Relaxed structures: SrFeN2

Biaxial strain was applied to SrFeN2 in the (100) plane. Positive strain is tensile. Indices refer to the conventional cell of the ordered crystal (Cmce). The atoms and the rest of the lattice relaxed, so that the only stress is the imposed one.

SrFeN2 (Cmce), +0.75% biaxial strain in the (100) plane, relaxed in r2SCAN (VASP):
{"group": "Cmce", "cell": {"a": 5.489, "b": 11.055, "c": 7.411}, "sites": [["Fe", "8f", 0, 0.0593, 0.3655], ["N", "8e", 0.25, 0.1171, 0.25], ["N", "8f", 0, 0.1088, 0.598], ["Sr", "8f", 0, 0.1634, 0.9318]]}

SrFeN2 (Cmce), +0.75% biaxial strain in the (100) plane, relaxed in PBEsol (VASP):
{"group": "Cmce", "cell": {"a": 5.461, "b": 10.928, "c": 7.354}, "sites": [["Fe", "8f", 0, 0.059, 0.3664], ["N", "8e", 0.25, 0.1179, 0.25], ["N", "8f", 0, 0.1104, 0.5998], ["Sr", "8f", 0, 0.1634, 0.9335]]}

SrFeN2 (Cmce), +1.5% biaxial strain in the (100) plane, relaxed in r2SCAN (VASP):
{"group": "Cmce", "cell": {"a": 5.463, "b": 11.138, "c": 7.466}, "sites": [["Fe", "8f", 0, 0.0594, 0.3659], ["N", "8e", 0.25, 0.1169, 0.25], ["N", "8f", 0, 0.1079, 0.5976], ["Sr", "8f", 0, 0.1631, 0.9304]]}

SrFeN2 (Cmce), +1.5% biaxial strain in the (100) plane, relaxed in PBEsol (VASP):
{"group": "Cmce", "cell": {"a": 5.43, "b": 11.01, "c": 7.408}, "sites": [["Fe", "8f", 0, 0.0591, 0.3669], ["N", "8e", 0.25, 0.1179, 0.25], ["N", "8f", 0, 0.1096, 0.5992], ["Sr", "8f", 0, 0.1632, 0.9318]]}

SrFeN2 (Cmce), +2.25% biaxial strain in the (100) plane, relaxed in r2SCAN (VASP):
{"group": "Cmce", "cell": {"a": 5.437, "b": 11.22, "c": 7.521}, "sites": [["Fe", "8f", 0, 0.0594, 0.3663], ["N", "8e", 0.25, 0.1166, 0.25], ["N", "8f", 0, 0.107, 0.5971], ["Sr", "8f", 0, 0.1625, 0.929]]}

SrFeN2 (Cmce), +2.25% biaxial strain in the (100) plane, relaxed in PBEsol (VASP):
{"group": "Cmce", "cell": {"a": 5.401, "b": 11.091, "c": 7.463}, "sites": [["Fe", "8f", 0, 0.0591, 0.3674], ["N", "8e", 0.25, 0.1178, 0.25], ["N", "8f", 0, 0.1087, 0.5987], ["Sr", "8f", 0, 0.1629, 0.9302]]}

SrFeN2 (Cmce), +2.25% biaxial strain in the (100) plane, other dimensions held, relaxed in r2SCAN (VASP):
{"group": "Cmce", "cell": {"a": 5.519, "b": 11.22, "c": 7.521}, "sites": [["Fe", "8f", 0, 0.0585, 0.3666], ["N", "8e", 0.25, 0.1111, 0.25], ["N", "8f", 0, 0.1087, 0.5961], ["Sr", "8f", 0, 0.1616, 0.9313]]}

SrFeN2 (Cmce), +2.25% biaxial strain in the (100) plane, other dimensions held, relaxed in PBEsol (VASP):
{"group": "Cmce", "cell": {"a": 5.489, "b": 11.091, "c": 7.463}, "sites": [["Fe", "8f", 0, 0.0581, 0.3684], ["N", "8e", 0.25, 0.1097, 0.25], ["N", "8f", 0, 0.111, 0.598], ["Sr", "8f", 0, 0.1609, 0.9338]]}
